Relaxed structures from a DFT study of gaseous Ni(MeCp)2; name: bis(methylcyclopentadienyl)nickel

They can include metastable forms and fragments. An ion may have rearranged or come apart. Learned potentials proposed many of the starting structures.

The neutral form of Ni(MeCp)2 (12 C, 14 H and 1 Ni atoms, triplet), relaxed in ωB97X-D3(BJ):
27
pbc="F F F"
Ni -0.026 0.608 0.182
C 1.962 0.75 1.082
C 1.901 -0.426 0.276
C 2.072 -1.842 0.749
C 1.658 -0.007 -1.066
C 1.575 1.416 -1.087
C 1.761 1.884 0.243
H 2.122 0.769 2.16
H 1.496 -2.541 0.123
H 1.73 -1.956 1.789
H 3.13 -2.15 0.708
H 1.542 -0.67 -1.924
H 1.384 2.034 -1.964
H 1.741 2.925 0.565
C -1.627 -0.719 0.848
C -1.868 -0.349 -0.509
C -1.94 -1.28 -1.686
C -2.039 1.066 -0.537
C -1.907 1.564 0.792
C -1.653 0.459 1.649
H -1.439 -1.734 1.203
H -1.298 -2.161 -1.535
H -1.615 -0.777 -2.609
H -2.97 -1.641 -1.845
H -2.225 1.663 -1.43
H -1.974 2.609 1.095
H -1.491 0.505 2.726

The cation of Ni(MeCp)2 (12 C, 14 H and 1 Ni atoms, charge +1, doublet), relaxed in ωB97X-D3(BJ):
27
pbc="F F F"
Ni 0.009 0.486 0.524
C 1.88 -0.479 0.775
C 1.655 -0.107 -0.602
C 1.673 -1.033 -1.776
C 1.56 1.327 -0.657
C 1.609 1.814 0.665
C 1.82 0.688 1.556
H 2.006 -1.498 1.141
H 1.087 -0.632 -2.614
H 1.294 -2.029 -1.511
H 2.713 -1.152 -2.121
H 1.397 1.916 -1.559
H 1.518 2.856 0.974
H 1.906 0.747 2.641
C -1.55 -0.727 1.302
C -1.666 -0.568 -0.121
C -1.72 -1.669 -1.13
C -1.872 0.838 -0.389
C -1.783 1.531 0.83
C -1.565 0.557 1.884
H -1.394 -1.672 1.822
H -1.144 -2.545 -0.802
H -1.352 -1.338 -2.111
H -2.768 -1.986 -1.258
H -2.009 1.278 -1.377
H -1.849 2.61 0.969
H -1.452 0.787 2.944

The anion of Ni(MeCp)2 (12 C, 14 H and 1 Ni atoms, charge -1, doublet), relaxed in ωB97X-D3(BJ):
27
pbc="F F F"
Ni 0.047 -0.293 0.739
C 1.817 -1.27 -0.279
C 1.935 -0.164 -1.173
C 1.716 -0.211 -2.662
C 2.181 0.988 -0.402
C 2.206 0.623 0.976
C 2.032 -0.794 1.058
H 1.691 -2.315 -0.575
H 1.997 0.746 -3.131
H 0.657 -0.403 -2.914
H 2.313 -1.006 -3.144
H 2.253 2.007 -0.794
H 2.41 1.29 1.816
H 2.149 -1.411 1.953
C -2.063 -0.934 0.165
C -1.826 0.472 0.304
C -1.835 1.496 -0.802
C -1.75 0.737 1.71
C -2.027 -0.475 2.414
C -2.216 -1.498 1.469
H -2.199 -1.458 -0.784
H -1.447 1.068 -1.741
H -1.195 2.357 -0.549
H -2.854 1.878 -1.001
H -1.605 1.723 2.157
H -2.013 -0.597 3.501
H -2.376 -2.557 1.689
